Relaxed point defects in Li6Be2O5 (P-1)

Each is one defect in a periodic cell, named by the atoms that it adds and removes. Nearby atoms may have rearranged, and its site needn't be the most stable one. Unless it was free, the lattice is the bulk crystal's, which may come from another functional.

One Be vacancy (Be19Li60O50, net moment 2 μB), relaxed in r2SCAN:
129
Lattice="6.8093 -1.5754 -7.7544 15.8916 4.7273 -7.7544 6.7372 -4.7272 7.7547" pbc="T T T"
Li 22.642 2.308 -13.031
Li 15.862 0.999 -11.904
Li 24.928 0.999 -11.947
O 17.045 2.426 -11.365
O 21.602 2.376 -11.402
Li 18.15 0.646 -11.325
O 19.641 0.987 -10.204
O 24.192 1.027 -10.209
O 15.111 1.052 -10.171
Be 20.53 2.32 -10.187
Be 15.996 2.412 -10.118
Li 18.264 2.127 -9.732
O 16.772 2.617 -8.665
Li 20.44 0.742 -8.555
Li 11.375 0.617 -8.454
Li 15.897 0.787 -8.516
Be 15.904 3.994 -8.549
O 25.816 -0.969 -8.363
O 16.711 -0.976 -8.343
O 21.28 -0.989 -8.349
O 15.03 4.148 -7.159
Li 9.278 -0.801 -7.049
Li 13.348 -0.825 -6.98
Be 15.788 -0.827 -6.957
Li 18.105 -0.812 -6.999
Be 20.386 -0.825 -6.955
Li 22.671 -0.792 -7.019
Be 24.931 -0.815 -6.966
Li 27.221 -0.785 -7.023
Li 20.411 2.339 -7.032
Li 15.818 2.384 -6.983
O 19.512 0.554 -6.864
O 24.049 0.565 -6.859
O 14.94 0.554 -6.844
O 10.483 0.666 -6.763
Li 18.025 1.003 -5.762
Li 22.557 1.011 -5.754
Li 13.486 1.01 -5.723
O 25.797 -0.643 -5.554
Li 8.944 0.947 -5.627
Li 11.262 -2.239 -5.453
O 16.718 -0.656 -5.545
O 7.731 -0.644 -5.54
O 21.269 -0.638 -5.547
O 12.202 -0.491 -5.386
Be 15.744 0.747 -5.396
Be 20.281 0.774 -5.403
Li 15.767 -2.42 -5.263
Li 20.299 -2.422 -5.251
Li 24.795 -2.411 -5.273
Be 11.242 0.835 -5.301
O 16.63 2.111 -5.342
O 12.117 2.192 -5.287
Li 4.56 -0.93 -4.266
Li 13.546 -3.718 -4.187
Li 18.072 -3.729 -4.16
Li 9.074 -0.864 -4.179
Li 13.639 -0.865 -4.175
Li 18.136 -0.888 -4.233
Li 22.652 -0.876 -4.232
O 19.22 0.755 -4.166
Li 13.6 2.53 -4.176
O 14.703 0.735 -4.135
O 10.142 0.793 -4.093
Li 11.309 -4.044 -3.662
O 10.217 -2.284 -3.63
O 14.752 -2.308 -3.6
O 19.265 -2.314 -3.597
Li 24.878 -0.724 -3.594
Li 15.897 2.153 -3.61
Li 6.739 -0.691 -3.482
Li 11.297 -0.662 -3.521
Li 15.841 -0.689 -3.518
Li 20.343 -0.666 -3.515
Li 4.546 0.815 -2.562
O 12.8 -3.688 -2.451
Li 13.66 0.831 -2.491
Li 9.123 0.871 -2.46
Li 18.211 0.857 -2.503
O 17.332 -3.72 -2.398
Be 9.159 -2.331 -2.38
Be 13.68 -2.335 -2.365
Be 18.214 -2.357 -2.336
O 3.644 -0.993 -2.326
O 8.149 -0.936 -2.208
O 12.694 -0.929 -2.202
O 17.222 -0.937 -2.204
O 21.747 -0.905 -2.208
Li 6.892 -2.604 -2.062
Li 11.408 -2.57 -2.016
Li 15.939 -2.58 -2.004
Li 20.463 -2.557 -2.012
O 5.401 -2.222 -0.973
O 9.914 -2.128 -0.91
O 14.445 -2.143 -0.899
O 18.993 -2.129 -0.899
Be 4.522 -0.857 -0.94
Li 2.246 -0.679 -0.93
Li 9.084 -3.944 -0.789
Li 13.599 -3.946 -0.785
Be 9.019 -0.756 -0.795
Be 13.567 -0.762 -0.788
Be 18.103 -0.751 -0.805
O 5.403 0.462 -0.775
Li 6.766 -0.903 -0.683
Li 11.283 -0.766 -0.748
Li 15.826 -0.79 -0.731
Li 20.366 -0.763 -0.745
O 14.473 -5.673 -0.614
O 3.654 -0.677 0.403
O 8.112 -0.621 0.613
O 12.675 -0.606 0.608
O 17.222 -0.598 0.596
Be 13.611 -5.534 0.798
Li 8.996 -2.354 0.78
Li 13.529 -2.359 0.789
Li 18.172 -2.31 0.784
O 12.699 -4.167 0.909
Li 11.192 -3.72 2.009
Be 8.917 -3.965 2.362
Be 13.44 -3.973 2.375
O 5.268 -2.574 2.385
O 9.791 -2.603 2.441
O 14.31 -2.609 2.455
O 7.847 -3.991 3.597
O 12.367 -4.006 3.601
Li 9.026 -2.562 4.172
Li 13.555 -2.567 4.188
Li 6.799 -3.866 5.242
